Relaxed crystal structures

Ca6Sn2NF (Fm-3m), relaxed in HSE06:
{"group": "Fm-3m", "cell": {"a": 9.813}, "sites": [["Ca", "24e", 0.2404, 0, 0], ["Sn", "8c", 0.25, 0.25, 0.25], ["N", "4a", 0, 0, 0], ["F", "4b", 0.5, 0.5, 0.5]]}

Ca3SbN (Pm-3m), relaxed in HSE06:
{"group": "Pm-3m", "cell": {"a": 4.848}, "sites": [["Ca", "3c", 0, 0.5, 0.5], ["Sb", "1a", 0, 0, 0], ["N", "1b", 0.5, 0.5, 0.5]]}

Ca3NF3 (Pm-3m), relaxed in HSE06:
{"group": "Pm-3m", "cell": {"a": 4.796}, "sites": [["Ca", "3c", 0, 0.5, 0.5], ["N", "1b", 0.5, 0.5, 0.5], ["F", "3d", 0.5, 0, 0]]}

Ca2NF (I41/amd), relaxed in HSE06:
{"group": "I4_1/amd", "origin": 1, "cell": {"a": 4.875, "c": 10.42}, "sites": [["Ca", "8e", 0, 0, 0.2268], ["N", "4a", 0, 0, 0], ["F", "4b", 0, 0, 0.5]]}

Ca3SnF2 (Cmcm), relaxed in HSE06:
{"group": "Cmcm", "cell": {"a": 9.015, "b": 11.644, "c": 5.282}, "sites": [["Ca", "4c", 0, 0.1113, 0.25], ["Ca", "8g", 0.2014, 0.3865, 0.25], ["Sn", "4c", 0, 0.6953, 0.25], ["F", "8e", 0.153, 0, 0]]}

LiCaAs (F-43m), relaxed in HSE06:
{"group": "F-43m", "cell": {"a": 6.278}, "sites": [["As", "4a", 0, 0, 0], ["Ca", "4b", 0.5, 0.5, 0.5], ["Li", "4c", 0.25, 0.25, 0.25]]}
